Relaxed point defects in BIn3Cu4Si4S16 (P-4)

Each is one defect in a periodic cell, named by the atoms that it adds and removes. Nearby atoms may have rearranged, and its site needn't be the most stable one. Unless it was free, the lattice is the bulk crystal's, which may come from another functional.

Cu in place of one Si atom (B2Cu9In6S32Si7, charge -2, atomic moments summing to 0.8 μB), loosely relaxed in r2SCAN:
56
Lattice="-7.6731 -7.6731 0 7.6731 -7.6731 0 0 -7.6731 9.7412" pbc="T T T"
In 3.834 -3.896 0.012
In 3.738 -11.607 0.101
Cu -3.835 -7.677 0.054
Cu 0.093 -10.777 0.324
S 6.126 -7.584 1.043
S -5.916 -7.867 1.098
S 1.463 -7.527 1.105
S -1.732 -7.445 1.061
S -1.742 -11.637 1.256
S -1.78 -3.9 1.349
S 1.756 -11.667 1.402
S 1.784 -3.831 1.382
Cu 1.68 -9.523 2.167
Si -1.654 -13.505 2.283
Si -5.872 -9.617 2.354
Si -1.777 -5.743 2.377
S -3.529 -13.398 3.34
S 3.7 -9.765 3.359
S -0.234 -9.461 3.419
S 0.036 -17.192 3.526
S 0.037 -13.531 3.547
S 4.066 -13.352 3.484
S -4.044 -9.72 3.477
S -0.051 -5.88 3.6
In 3.892 -7.817 4.655
In 0.014 -11.375 4.802
Cu -0.017 -15.363 4.877
Cu -3.781 -11.604 4.9
Cu 3.935 -11.425 4.897
Cu -0.032 -7.807 4.891
In -3.783 -7.698 4.88
In 0.017 -19.196 4.965
S 1.881 -7.717 6.129
S -1.847 -15.338 6.211
S 1.813 -15.323 6.218
S -5.645 -11.803 6.345
S 2.016 -11.682 6.266
S -1.801 -7.695 6.337
S -1.945 -11.326 6.364
S 5.735 -11.307 6.441
Si 1.845 -13.512 7.342
Si -1.905 -17.067 7.418
Si -5.715 -13.699 7.392
Si -1.876 -9.494 7.464
S -3.828 -13.605 8.35
S -3.771 -17.158 8.425
S 3.708 -13.6 8.371
S 3.922 -17.213 8.456
S 0.043 -13.521 8.538
S -0.134 -16.806 8.641
S 0.236 -21.473 8.661
S -0.074 -9.423 8.663
Cu 3.183 -15.453 9.542
B -7.579 -15.4 9.733
B -0.056 -15.126 9.721
Cu 0.011 -11.496 9.696

Cu in place of one In atom (B2Cu9In5S32Si8, charge -2), relaxed in r2SCAN:
56
Lattice="-7.6731 -7.6731 0 7.6731 -7.6731 0 0 -7.6731 9.7412" pbc="T T T"
Cu -3.832 -7.685 0.042
B 0.014 -7.669 -0.001
Cu 3.837 -7.685 0.044
S -6.002 -7.797 1.081
S 1.669 -7.842 1.08
S -1.667 -7.554 1.088
S 6.009 -7.506 1.082
S -1.78 -11.558 1.335
S 1.783 -11.47 1.327
S -1.774 -3.912 1.331
S 1.779 -3.776 1.335
Si -5.906 -9.568 2.319
Si -1.761 -5.783 2.33
Si -1.68 -13.419 2.399
Si 1.689 -9.607 2.388
S 4.057 -13.355 3.398
S -3.618 -13.347 3.379
S -4.075 -9.674 3.431
S 3.612 -9.681 3.402
S 0.011 -17.163 3.503
S -0.009 -5.881 3.519
S -0.016 -13.399 3.614
S 0.028 -9.648 3.601
Cu -0.009 -15.297 4.828
Cu -0.014 -7.762 4.829
In 3.84 -7.67 4.8
In 0.008 -19.19 4.908
Cu -3.72 -11.526 4.913
Cu 0.008 -11.522 4.941
Cu 3.715 -11.53 4.909
In -3.834 -7.669 4.856
S 1.804 -15.36 6.223
S -1.815 -15.348 6.223
S -1.805 -7.659 6.239
S 1.813 -7.672 6.205
S -5.662 -11.735 6.329
S 1.861 -11.74 6.274
S -1.853 -11.285 6.259
S 5.665 -11.29 6.309
Si 1.877 -13.531 7.338
Si -1.878 -9.499 7.335
Si -1.908 -17.107 7.393
Si -5.768 -13.598 7.392
S -3.78 -17.14 8.39
S 3.926 -17.123 8.38
S -3.901 -13.567 8.399
S 3.74 -13.584 8.389
S -0.145 -17.02 8.648
S 0.148 -21.348 8.655
S 0.139 -13.687 8.662
S -0.136 -9.337 8.653
Cu -0.002 -19.157 9.695
In 3.826 -19.157 9.73
B 7.652 -15.349 9.739
Cu 0.004 -11.477 9.68
In 3.85 -11.546 9.731

Cu in place of one In atom (B2Cu9In5S32Si8, charge -1, atomic moments summing to 0.9 μB), relaxed in r2SCAN:
56
Lattice="-7.6731 -7.6731 0 7.6731 -7.6731 0 0 -7.6731 9.7412" pbc="T T T"
B 0.002 -15.337 0.004
Cu -3.832 -7.686 0.038
B -0.012 -7.69 0.003
Cu 3.821 -7.681 0.055
S 1.646 -7.871 1.091
S -5.986 -7.786 1.087
S -1.684 -7.57 1.095
S 6.026 -7.494 1.09
S -1.779 -11.539 1.329
S 1.778 -11.498 1.325
S -1.775 -3.919 1.342
S 1.779 -3.772 1.347
Si -5.901 -9.56 2.323
Si -1.768 -5.795 2.333
Si -1.674 -13.395 2.376
Si 1.678 -9.643 2.371
S 4.051 -13.361 3.401
S -3.588 -13.342 3.381
S -4.068 -9.666 3.431
S 3.577 -9.69 3.405
S 0.007 -17.146 3.502
S -0.003 -5.889 3.514
S 0.037 -13.391 3.583
S -0.031 -9.651 3.586
Cu 0.024 -15.279 4.823
Cu -0.021 -7.762 4.825
In 3.842 -7.672 4.789
In 0.004 -19.186 4.901
Cu -3.711 -11.523 4.918
Cu 0.009 -11.522 4.896
Cu 3.694 -11.523 4.92
In -3.83 -7.668 4.861
S -1.813 -15.353 6.206
S 1.809 -15.371 6.24
S 1.823 -7.674 6.198
S -1.797 -7.639 6.249
S 1.84 -11.775 6.284
S -5.653 -11.732 6.315
S 5.651 -11.299 6.3
S -1.84 -11.229 6.25
Si -1.917 -17.113 7.382
Si -5.756 -13.595 7.386
Si 1.863 -13.564 7.379
Si -1.861 -9.454 7.373
S -3.793 -17.137 8.372
S 3.937 -17.127 8.394
S -3.882 -13.572 8.38
S 3.736 -13.575 8.399
S -0.156 -17.03 8.641
S 0.16 -21.34 8.651
S 0.12 -13.702 8.679
S -0.116 -9.328 8.671
Cu -0.004 -19.16 9.689
In -3.837 -11.506 9.731
Cu 0.003 -11.479 9.696
In 3.838 -11.528 9.731

Si in place of one S atom (B2Cu8In6S31Si9, charge -2), loosely relaxed in r2SCAN:
56
Lattice="-7.6731 -7.6731 0 7.6731 -7.6731 0 0 -7.6731 9.7412" pbc="T T T"
B 0.011 -15.299 0.005
Cu 0.017 -11.322 0.007
B -0.152 -7.636 0.026
In -3.748 -3.82 0.026
Cu -3.885 -7.555 0.056
Cu 3.66 -7.549 0.201
S -5.995 -7.753 1.091
S 6.004 -7.508 1.083
S -1.782 -7.425 1.053
Si 1.59 -7.697 1.181
S -1.773 -11.565 1.346
S 1.827 -11.515 1.324
S 1.814 -3.702 1.28
S -1.702 -3.895 1.392
Si -1.74 -13.438 2.349
Si -5.93 -9.535 2.341
Si 1.735 -9.664 2.41
Si -1.43 -5.756 2.511
S 0.693 -6.433 2.826
S 4.179 -13.358 3.419
S -4.057 -9.634 3.407
S 0.008 -13.555 3.547
S -3.572 -13.323 3.46
S 0.052 -17.195 3.557
S 3.582 -9.789 3.553
S -0.048 -9.705 3.588
In -0.29 -4.243 4.558
Cu 0.054 -7.708 4.698
In 3.829 -15.302 4.829
In 3.826 -7.707 4.813
Cu 0.008 -15.385 4.902
Cu -3.989 -11.452 4.907
Cu 3.924 -11.616 4.964
In -0.073 -11.621 5.063
S -1.747 -7.654 6.147
S -1.835 -15.341 6.225
S -5.901 -11.742 6.206
S 1.792 -7.662 6.208
S 1.826 -15.345 6.259
S 1.995 -11.738 6.364
S 5.698 -11.302 6.45
S -2.103 -11.241 6.4
Si -5.824 -13.533 7.345
Si -1.925 -17.105 7.408
Si 1.878 -13.576 7.444
Si -1.894 -9.358 7.425
S -3.945 -13.5 8.328
S -3.796 -17.044 8.423
S 3.789 -13.551 8.372
S 3.942 -17.01 8.495
S 0.074 -13.604 8.594
S 0.128 -21.327 8.67
S -0.18 -16.942 8.669
S -0.122 -9.307 8.661
In -3.798 -19.149 9.685
Cu 0.001 -11.477 9.674

Si in place of one S atom (B2Cu8In6S31Si9, charge -1, atomic moments summing to 0.6 μB), relaxed in r2SCAN:
56
Lattice="-7.6731 -7.6731 0 7.6731 -7.6731 0 0 -7.6731 9.7412" pbc="T T T"
B 0.002 -15.282 0.025
In 3.852 -11.47 0.049
Cu 3.605 -7.5 0.24
S -1.836 -7.591 0.914
S -5.999 -7.748 1.106
S 5.994 -7.487 1.091
Si 1.531 -7.633 1.204
S -1.695 -3.973 1.317
S 1.818 -3.728 1.266
S -1.769 -11.538 1.356
S 1.793 -11.463 1.387
Si -1.611 -5.914 2.203
Si -5.92 -9.556 2.312
Si -1.748 -13.415 2.355
Si 1.697 -9.597 2.46
S 0.414 -6.28 2.946
S -4.058 -9.654 3.397
S 0.026 -17.239 3.501
S 4.338 -13.358 3.473
S -3.586 -13.318 3.463
S 3.582 -9.755 3.539
S -0.012 -13.545 3.567
S -0.064 -9.649 3.657
In -0.047 -4.139 4.733
Cu 0.005 -15.434 4.846
In -3.813 -7.679 4.832
In 3.851 -7.693 4.832
Cu 0.018 -7.647 4.783
Cu -3.903 -11.466 4.912
Cu 3.91 -11.522 4.975
In -0.079 -11.606 5.083
S -1.8 -15.353 6.222
S 1.833 -15.362 6.208
S -1.775 -7.632 6.216
S 1.801 -7.607 6.201
S 2.011 -11.752 6.341
S -5.752 -11.659 6.325
S 5.728 -11.327 6.395
S -2.089 -11.234 6.455
Si -1.886 -17.131 7.379
Si 1.894 -13.599 7.406
Si -5.79 -13.513 7.38
Si -1.904 -9.347 7.471
S -3.79 -17.112 8.337
S 3.79 -13.562 8.361
S -3.926 -13.504 8.376
S 0.078 -13.635 8.547
S -0.133 -17.001 8.635
S 3.934 -16.988 8.561
S 0.143 -21.304 8.68
S -0.118 -9.284 8.68
Cu 0.038 -11.475 9.625
In -3.789 -19.169 9.683
Cu 0.023 -19.092 9.731
Cu -3.989 -15.319 9.714
B -0.134 -15.349 9.697

Si in place of one Cu atom (B2Cu7In6S32Si9, charge +3), relaxed in r2SCAN:
56
Lattice="-7.6731 -7.6731 0 7.6731 -7.6731 0 0 -7.6731 9.7412" pbc="T T T"
Cu 3.842 -7.687 0.036
Cu -0.004 -3.808 0.11
B 0.121 -7.065 0.357
B -0.123 -0.614 0.363
S -6.089 -7.946 1.07
S 1.707 -7.681 1.088
S 5.965 -7.664 1.091
S -1.581 -7.408 1.088
S -1.65 -11.703 1.19
S 1.648 -11.303 1.179
S -1.809 -3.81 1.482
S 1.811 -3.849 1.476
Si -1.573 -13.588 2.386
Si -5.852 -9.621 2.439
Si 1.57 -9.428 2.383
Si -1.82 -5.713 2.437
S -3.451 -13.356 3.343
S 3.91 -13.412 3.323
S -3.918 -9.611 3.346
S 3.441 -9.665 3.356
S 0.188 -13.549 3.509
S -0.195 -9.464 3.501
S 0.062 -17.163 3.583
S -0.061 -5.854 3.583
Cu 3.681 -11.569 4.745
Cu -3.673 -11.467 4.741
In 3.835 -7.669 4.83
Cu 0.031 -15.325 4.918
In 3.836 -15.338 4.886
In 0.004 -11.502 4.921
Cu -0.031 -7.689 4.919
In 0.003 -19.182 4.968
S -5.51 -11.577 6.148
S 5.517 -11.457 6.143
S -1.807 -15.49 6.245
S 1.807 -7.517 6.245
S 1.812 -15.327 6.317
S -1.811 -7.678 6.318
S 1.992 -11.682 6.354
S -1.986 -11.333 6.351
Si -2.005 -17.351 7.27
Si -5.677 -13.341 7.286
Si 1.947 -13.534 7.424
Si -1.954 -9.477 7.417
S -3.808 -17.154 8.377
S 3.848 -17.14 8.409
S 3.813 -13.559 8.426
S -3.884 -13.548 8.403
S 0.154 -20.991 8.464
S -0.177 -17.36 8.462
S 0.129 -13.529 8.703
S -0.132 -9.474 8.688
Si -0.007 -19.18 9.518
Cu -3.766 -15.362 9.687
In -3.725 -11.521 9.72
In 3.731 -11.496 9.724

Si in place of one Cu atom (B2Cu7In6S32Si9, charge +2, atomic moments summing to 0.6 μB), loosely relaxed in r2SCAN:
56
Lattice="-7.6731 -7.6731 0 7.6731 -7.6731 0 0 -7.6731 9.7412" pbc="T T T"
Cu -3.827 -7.678 0.102
Cu 3.867 -7.678 0.078
B -0.042 -7.54 0.068
B 0.039 -0.13 0.071
S -5.972 -7.847 1.117
S 1.644 -7.746 1.097
S 6.04 -7.602 1.115
S -1.694 -7.49 1.122
S -1.671 -11.609 1.178
S 1.665 -11.402 1.175
S -1.799 -3.845 1.393
S 1.792 -3.828 1.379
Si -1.62 -13.516 2.334
Si 1.622 -9.495 2.328
Si -5.882 -9.613 2.365
Si -1.794 -5.73 2.38
S -3.49 -13.285 3.339
S 4.002 -13.339 3.413
S -4.019 -9.673 3.428
S 3.482 -9.714 3.358
S 0.031 -17.178 3.534
S 0.133 -13.505 3.49
S -0.13 -9.522 3.486
S -0.023 -5.849 3.533
In 3.836 -7.657 4.731
In 0.007 -19.19 4.941
Cu 0.021 -15.321 4.853
Cu -3.794 -11.471 4.906
Cu 3.813 -11.538 4.9
In -3.834 -7.666 4.864
Cu -0.048 -7.701 4.85
In 0.004 -11.513 4.966
S -1.823 -15.333 6.178
S 1.813 -7.67 6.158
S 1.798 -15.358 6.258
S -1.805 -7.657 6.272
S -5.657 -11.713 6.376
S 2.003 -11.712 6.389
S -1.988 -11.313 6.394
S 5.673 -11.305 6.372
Si -1.962 -17.084 7.357
Si -5.718 -13.609 7.358
Si 1.891 -13.592 7.425
Si -1.89 -9.43 7.428
S -3.806 -17.074 8.386
S 3.897 -17.106 8.412
S -3.883 -13.616 8.4
S 3.769 -13.587 8.423
S 0.176 -21.439 8.687
S -0.182 -16.929 8.689
S 0.105 -13.635 8.684
S -0.1 -9.385 8.683
Si -0.007 -19.181 9.474
In -3.744 -11.534 9.657
Cu -0.011 -11.495 9.74
In 3.743 -11.481 9.658

Si in place of one B atom (BCu8In6S32Si9, charge +1), loosely relaxed in r2SCAN:
56
Lattice="-7.6731 -7.6731 0 7.6731 -7.6731 0 0 -7.6731 9.7412" pbc="T T T"
In 3.836 -11.508 0.042
Cu -3.719 -7.683 0.035
Cu 3.715 -7.683 0.037
S 1.656 -7.793 1.093
S -1.654 -7.546 1.097
S -5.833 -7.803 1.156
S 5.839 -7.541 1.158
S -1.796 -11.558 1.337
S 1.794 -3.79 1.329
S 1.759 -11.46 1.355
S -1.762 -3.887 1.358
Si 1.745 -9.574 2.329
Si -1.746 -5.769 2.341
Si -1.836 -13.393 2.384
Si -5.838 -9.627 2.373
S -3.697 -13.34 3.412
S 4.063 -13.35 3.401
S -3.993 -9.677 3.432
S 3.593 -9.665 3.422
S 0.048 -17.158 3.485
S -0.04 -13.537 3.485
S -0.011 -9.49 3.51
S 0.017 -5.858 3.513
In -3.825 -7.655 4.845
In 3.836 -7.677 4.845
In -0.005 -19.18 4.903
Cu -0.013 -15.345 4.859
Cu -3.841 -11.513 4.868
In 0.02 -11.516 4.901
Cu 3.838 -11.511 4.871
Cu -0.011 -7.672 4.87
S 1.81 -15.365 6.21
S -1.811 -15.318 6.232
S 1.804 -7.636 6.238
S 2.003 -11.732 6.334
S -5.659 -11.646 6.325
S -2.006 -11.371 6.311
S 5.681 -11.289 6.328
S -1.804 -7.701 6.257
Si -5.718 -13.516 7.343
Si -1.953 -9.507 7.342
Si -1.898 -17.094 7.388
Si 1.899 -13.602 7.386
S -3.781 -17.12 8.368
S 3.891 -17.143 8.398
S -3.897 -13.554 8.41
S 3.775 -13.583 8.378
S 0.145 -21.189 8.581
S -0.13 -16.996 8.64
S 0.135 -13.694 8.644
S -0.139 -9.51 8.575
Cu -0.013 -19.041 9.706
B -0.003 -15.343 9.739
Cu 0.004 -11.61 9.701
In 3.837 -11.514 9.703
Si 0 -7.674 9.738

Si in place of one In atom (B2Cu8In5S32Si9, charge +1), loosely relaxed in r2SCAN:
56
Lattice="-7.6731 -7.6731 0 7.6731 -7.6731 0 0 -7.6731 9.7412" pbc="T T T"
B 0.003 -7.678 0.005
Cu 3.867 -7.728 0.046
Cu -3.783 -7.625 0.041
S -6.001 -7.803 1.044
S 1.697 -7.784 1.079
S -1.675 -7.573 1.102
S 6.023 -7.536 1.066
S -1.998 -3.944 1.143
S 2.005 -11.405 1.157
S -1.737 -11.556 1.327
S 1.734 -3.793 1.322
Si -1.722 -13.436 2.318
Si -5.957 -9.576 2.292
Si 1.867 -9.535 2.316
Si -1.871 -5.805 2.315
S 3.978 -13.352 3.409
S -3.602 -13.336 3.356
S -4.096 -9.667 3.367
S 3.684 -9.674 3.432
S -0.051 -17.165 3.467
S 0.058 -13.533 3.474
S 0.097 -9.526 3.481
S -0.097 -5.821 3.477
In -3.801 -15.307 4.821
Cu -3.856 -11.501 4.83
In -3.863 -7.698 4.825
In -0.028 -19.155 4.91
Cu -0.011 -15.347 4.866
In 0.043 -11.539 4.913
Cu 3.832 -11.52 4.911
Cu -0.01 -7.671 4.866
S 1.849 -7.569 6.24
S 1.811 -15.4 6.251
S -1.812 -15.287 6.269
S -5.68 -11.654 6.323
S -1.998 -11.366 6.304
S -1.851 -7.774 6.258
S 2.007 -11.749 6.385
S 5.672 -11.265 6.366
Si -1.906 -17.068 7.427
Si 1.908 -13.629 7.423
Si -5.802 -13.481 7.423
Si -1.866 -9.55 7.418
S -3.795 -17.086 8.399
S 3.788 -13.604 8.409
S 0.102 -21.338 8.638
S 3.941 -17.351 8.587
S -3.933 -13.357 8.569
S -0.104 -9.357 8.637
S -0.136 -17.017 8.68
S 0.142 -13.688 8.683
Cu 0.06 -19.208 9.705
Si -3.839 -11.524 9.731
Cu -0.056 -11.461 9.689
In 3.834 -11.507 9.74
B 0.004 -7.671 9.728

B in place of one S atom (B3Cu8In6S31Si8, charge +1), loosely relaxed in r2SCAN:
56
Lattice="-7.6731 -7.6731 0 7.6731 -7.6731 0 0 -7.6731 9.7412" pbc="T T T"
B 0.019 -15.323 0.005
Cu -3.815 -7.696 0.036
In -3.798 -3.939 0.01
In -3.809 -11.473 0.09
Cu 3.472 -7.838 0.278
B 1.504 -8.069 0.753
S -5.988 -7.78 1.079
S -1.649 -7.558 1.074
S 6.021 -7.502 1.079
S 1.787 -11.395 1.293
S 1.758 -3.76 1.348
S -1.724 -11.528 1.38
S -1.755 -3.902 1.351
Si -1.726 -13.418 2.346
Si -5.938 -9.548 2.324
Si 1.924 -9.517 2.276
Si -1.737 -5.792 2.317
S 4.054 -13.35 3.353
S -3.617 -13.349 3.372
S 3.736 -9.652 3.39
S -4.079 -9.639 3.398
S -0.015 -17.147 3.514
S 0.144 -9.384 3.469
S 0.042 -5.87 3.478
S 0.02 -13.488 3.555
In -3.814 -15.328 4.842
Cu -3.85 -11.492 4.838
Cu 3.888 -11.533 4.838
In -3.845 -7.643 4.819
Cu 0.026 -15.329 4.882
In -7.649 -11.515 4.902
In 0.075 -11.42 4.919
Cu -0.058 -7.642 4.904
S -1.801 -15.38 6.236
S 1.818 -7.689 6.215
S 1.828 -15.376 6.258
S -5.645 -11.729 6.332
S 5.684 -11.366 6.341
S -1.998 -11.145 6.28
S -1.858 -7.546 6.291
S 2.07 -11.76 6.374
Si -1.911 -17.158 7.384
Si -5.749 -13.6 7.389
Si 1.821 -13.613 7.433
Si -1.903 -9.334 7.434
S -3.786 -17.165 8.385
S -3.853 -13.607 8.352
S 3.867 -17.149 8.474
S -0.143 -17.058 8.622
S 0.025 -13.657 8.599
S 0.17 -21.339 8.657
S 3.566 -13.689 8.706
S -0.141 -9.316 8.667
Cu -0.005 -19.203 9.656
B 0.018 -15.328 9.687
Cu 0 -11.487 9.683

B in place of one S atom (B3Cu8In6S31Si8, charge -1), loosely relaxed in r2SCAN:
56
Lattice="-7.6731 -7.6731 0 7.6731 -7.6731 0 0 -7.6731 9.7412" pbc="T T T"
In -3.785 -11.519 0.02
In 3.824 -11.457 0.04
Cu -3.818 -7.673 0.038
B 0.028 -7.684 0.035
B -7.6 -7.634 0.026
B 1.465 -8.071 0.88
S -5.915 -7.784 1.083
S -1.741 -7.535 1.077
S 6.112 -7.5 1.059
S 1.765 -11.375 1.341
S 1.807 -3.761 1.341
S -1.719 -11.541 1.35
S -1.764 -3.885 1.356
Si -1.664 -13.434 2.319
Si -5.865 -9.555 2.324
Si 1.686 -9.433 2.298
Si -1.78 -5.789 2.305
S -3.538 -13.339 3.385
S 4.066 -13.332 3.432
S -4.029 -9.651 3.438
S 3.55 -9.663 3.431
S 0.048 -17.153 3.503
S 0.074 -13.509 3.536
S 0.018 -5.897 3.454
S -0.027 -9.517 3.6
In 3.884 -7.675 4.79
Cu 0.027 -15.339 4.882
In -7.643 -11.537 4.871
Cu -3.778 -11.504 4.878
Cu 3.811 -11.479 4.879
In -3.805 -7.651 4.871
Cu 0.01 -7.663 4.895
In 0.046 -11.514 4.988
S -1.797 -15.345 6.231
S 1.864 -7.638 6.207
S 1.835 -15.336 6.254
S -5.644 -11.709 6.31
S 5.698 -11.307 6.295
S -1.782 -7.616 6.28
S 2.037 -11.72 6.404
S -1.965 -11.266 6.386
Si -1.877 -17.123 7.387
Si -5.716 -13.564 7.396
Si -1.85 -9.39 7.446
Si 1.894 -13.582 7.468
S -3.758 -17.145 8.376
S 3.955 -17.075 8.438
S -3.863 -13.529 8.411
S 3.775 -13.607 8.468
S -0.143 -17.025 8.638
S 0.103 -13.654 8.649
S 0.205 -21.323 8.657
S -0.068 -9.317 8.67
Cu 0.026 -19.177 9.659
Cu 3.134 -15.408 9.718
Cu 0.015 -11.503 9.699

B in place of one S atom (B3Cu8In6S31Si8, charge -3), loosely relaxed in r2SCAN:
56
Lattice="-7.6731 -7.6731 0 7.6731 -7.6731 0 0 -7.6731 9.7412" pbc="T T T"
Cu -0.016 -3.264 0.236
S -1.813 -4.346 0.833
S -1.757 -7.717 1.031
S 1.408 -7.887 1.104
S -5.884 -7.781 1.062
S 6.151 -7.434 1.052
S 1.833 -11.394 1.219
S -1.725 -11.552 1.266
S 1.829 -3.766 1.348
In 4.305 -10.253 1.574
Si -1.755 -5.917 2.238
Si -1.668 -13.383 2.345
Si -5.874 -9.54 2.312
Si 1.634 -9.693 2.437
S 4.1 -13.376 3.341
S -0.017 -17.204 3.431
S -3.474 -13.301 3.448
S -4.029 -9.668 3.401
S 0.077 -13.494 3.55
B 3.286 -9.688 3.46
S -0.224 -9.541 3.546
S -0.015 -5.937 3.458
Cu 3.859 -11.249 4.6
In 3.838 -7.91 4.568
Cu -0.049 -15.383 4.839
In -3.788 -7.658 4.815
Cu -3.774 -11.489 4.919
Cu -0.034 -7.718 4.901
In 0.03 -3.904 4.863
In 0.055 -11.471 4.99
S 1.854 -7.586 6.128
S -1.883 -15.376 6.171
S 1.831 -15.442 6.17
S 5.652 -11.342 6.223
S -5.662 -11.696 6.289
S -1.835 -7.644 6.303
S 2.032 -11.872 6.385
S -1.953 -11.247 6.42
Si -1.928 -17.15 7.298
Si 1.829 -13.722 7.433
Si -5.625 -13.59 7.405
Si -1.911 -9.397 7.529
S -3.799 -17.193 8.322
S 3.711 -13.719 8.452
S -3.904 -13.423 8.458
S 0.195 -21.297 8.605
S -0.181 -17.129 8.554
S 0.056 -13.842 8.601
S -0.034 -9.196 8.639
S 4.036 -17.382 8.664
Cu 0.068 -19.177 9.614
Cu 3.191 -15.586 9.566
Cu -3.807 -15.321 9.624
B 0.105 -22.871 9.737
B -0.107 -15.483 9.663
In 3.882 -11.578 9.68

B in place of one S atom (B3Cu8In6S31Si8, charge -2, atomic moments summing to 0.6 μB), loosely relaxed in r2SCAN:
56
Lattice="-7.6731 -7.6731 0 7.6731 -7.6731 0 0 -7.6731 9.7412" pbc="T T T"
Cu 0.002 -3.269 0.218
S -1.799 -4.344 0.797
S -1.75 -7.693 1.049
S 6.133 -7.486 1.041
S -5.892 -7.788 1.061
S 1.437 -7.833 1.105
S -1.766 -11.599 1.324
S 1.832 -11.383 1.269
In 4.294 -10.258 1.426
S 1.823 -3.78 1.362
Si -1.756 -5.878 2.238
Si -5.874 -9.546 2.31
Si -1.707 -13.457 2.357
Si 1.608 -9.628 2.4
B 3.332 -9.656 3.342
S -0.014 -17.205 3.435
S 4.103 -13.294 3.364
S -4.027 -9.663 3.408
S 0.047 -13.519 3.547
S -3.527 -13.445 3.46
S -0.213 -9.534 3.539
S -0.016 -5.92 3.451
Cu 4.034 -11.103 4.6
In 3.839 -8.004 4.737
Cu -0.045 -15.395 4.847
In -3.8 -7.629 4.797
Cu -3.804 -11.554 4.859
Cu -0.056 -7.702 4.875
In 0.061 -3.898 4.863
In 0.003 -11.494 4.972
S 1.811 -7.614 6.146
S -1.851 -15.379 6.221
S 1.833 -15.427 6.167
S -5.648 -11.713 6.297
S 5.694 -11.34 6.255
S -1.846 -7.634 6.289
S 2.008 -11.835 6.351
S -1.987 -11.251 6.403
Si -1.899 -17.155 7.355
Si 1.832 -13.693 7.405
Si -5.627 -13.597 7.418
Si -1.911 -9.395 7.499
S -3.783 -17.198 8.34
S 3.715 -13.689 8.417
S -3.899 -13.441 8.454
S 0.192 -21.303 8.618
S 4.008 -17.356 8.627
S -0.162 -17.135 8.615
S 0.063 -13.829 8.587
S -0.039 -9.207 8.62
Cu 3.227 -15.542 9.564
Cu -3.818 -15.327 9.64
B 0.097 -22.897 9.731
Cu 0.043 -19.231 9.685
B -0.097 -15.455 9.675
In 3.865 -11.581 9.697

B in place of one Cu atom (B3Cu7In6S32Si8, charge +2), loosely relaxed in r2SCAN:
56
Lattice="-7.6731 -7.6731 0 7.6731 -7.6731 0 0 -7.6731 9.7412" pbc="T T T"
Cu 3.842 -7.67 0.021
In -3.855 -11.47 0.069
In 3.813 -11.487 0.066
Cu -0.021 -3.829 0.093
B 0.201 -7.054 0.354
B -0.204 -0.637 0.367
S -6.182 -7.972 1.028
S -1.53 -11.705 1.115
S 1.501 -11.304 1.115
S 1.763 -7.657 1.102
S 5.903 -7.679 1.1
S -1.473 -7.426 1.12
S 1.797 -3.871 1.452
S -1.832 -3.823 1.456
Si -1.571 -13.551 2.325
Si 1.551 -9.467 2.325
Si -5.914 -9.626 2.388
Si -1.809 -5.698 2.447
S -3.438 -13.362 3.337
S 3.909 -13.415 3.301
S -3.982 -9.597 3.321
S 3.402 -9.672 3.366
S 0.169 -13.573 3.5
S -0.177 -9.443 3.51
S 0.036 -17.19 3.59
S -0.062 -5.853 3.605
Cu 3.68 -11.564 4.733
Cu -3.712 -11.466 4.695
In -3.843 -15.342 4.882
Cu 0.013 -15.342 4.918
In 3.826 -15.339 4.876
In -0.011 -11.51 4.892
In -0.007 -19.187 5.021
Cu -0.038 -7.687 4.959
S -5.515 -11.565 6.15
S 5.495 -11.506 6.158
S -1.785 -15.56 6.288
S 1.804 -15.314 6.314
S 1.979 -11.657 6.341
S -2.017 -11.338 6.307
S -1.839 -7.679 6.332
S 1.784 -7.49 6.3
Si -1.964 -17.435 7.344
Si 1.96 -13.51 7.409
Si -5.734 -13.297 7.357
Si -1.991 -9.5 7.406
S -3.793 -17.141 8.41
S 3.819 -17.137 8.404
S -3.88 -13.459 8.396
S 3.801 -13.516 8.439
S 0.174 -20.844 8.59
S -0.191 -17.55 8.568
S 0.149 -13.537 8.689
S -0.189 -9.489 8.677
Cu -3.142 -15.27 9.406
B -0.021 -19.193 9.531

B in place of one Cu atom (B3Cu7In6S32Si8, charge +1, atomic moments summing to 0.4 μB), loosely relaxed in r2SCAN:
56
Lattice="-7.6731 -7.6731 0 7.6731 -7.6731 0 0 -7.6731 9.7412" pbc="T T T"
Cu 3.809 -7.663 0.049
In -3.869 -11.48 0.071
In 3.818 -11.493 0.06
Cu -0.004 -3.809 0.066
B 0.193 -7.075 0.319
B -0.2 -0.616 0.354
S -6.181 -7.951 1.028
S -1.529 -11.722 1.112
S 1.508 -11.332 1.115
S 5.891 -7.705 1.135
S -1.464 -7.441 1.094
S 1.768 -7.593 1.188
S -1.828 -3.839 1.439
S 1.791 -3.85 1.458
Si -1.58 -13.57 2.321
Si 1.575 -9.44 2.28
Si -5.916 -9.602 2.382
Si -1.821 -5.736 2.407
S 3.909 -13.402 3.323
S -3.984 -9.589 3.33
S -3.43 -13.35 3.362
S 3.414 -9.683 3.361
S 0.154 -13.58 3.513
S -0.151 -9.46 3.493
S 0.036 -17.177 3.596
S -0.074 -5.853 3.586
Cu 3.682 -11.557 4.74
Cu -3.726 -11.448 4.711
Cu 0.012 -15.341 4.946
In 3.826 -15.329 4.885
In -0.001 -11.506 4.886
Cu -0.03 -7.692 4.931
In 3.832 -7.682 4.866
In -0.013 -19.199 4.991
S -5.536 -11.568 6.156
S 5.506 -11.508 6.159
S -1.795 -15.571 6.301
S 1.814 -15.307 6.324
S 1.983 -11.646 6.336
S -2.014 -11.326 6.3
S -1.823 -7.678 6.319
S 1.787 -7.496 6.283
Si -1.955 -17.448 7.361
Si 1.919 -13.492 7.426
Si -5.739 -13.31 7.353
Si -1.974 -9.492 7.408
S -3.795 -17.152 8.407
S 3.84 -17.131 8.416
S -3.887 -13.464 8.387
S 3.781 -13.518 8.44
S 0.171 -20.871 8.592
S -0.193 -17.573 8.592
S 0.158 -13.489 8.693
S -0.185 -9.482 8.681
Cu -3.143 -15.274 9.401
B -0.015 -19.222 9.537
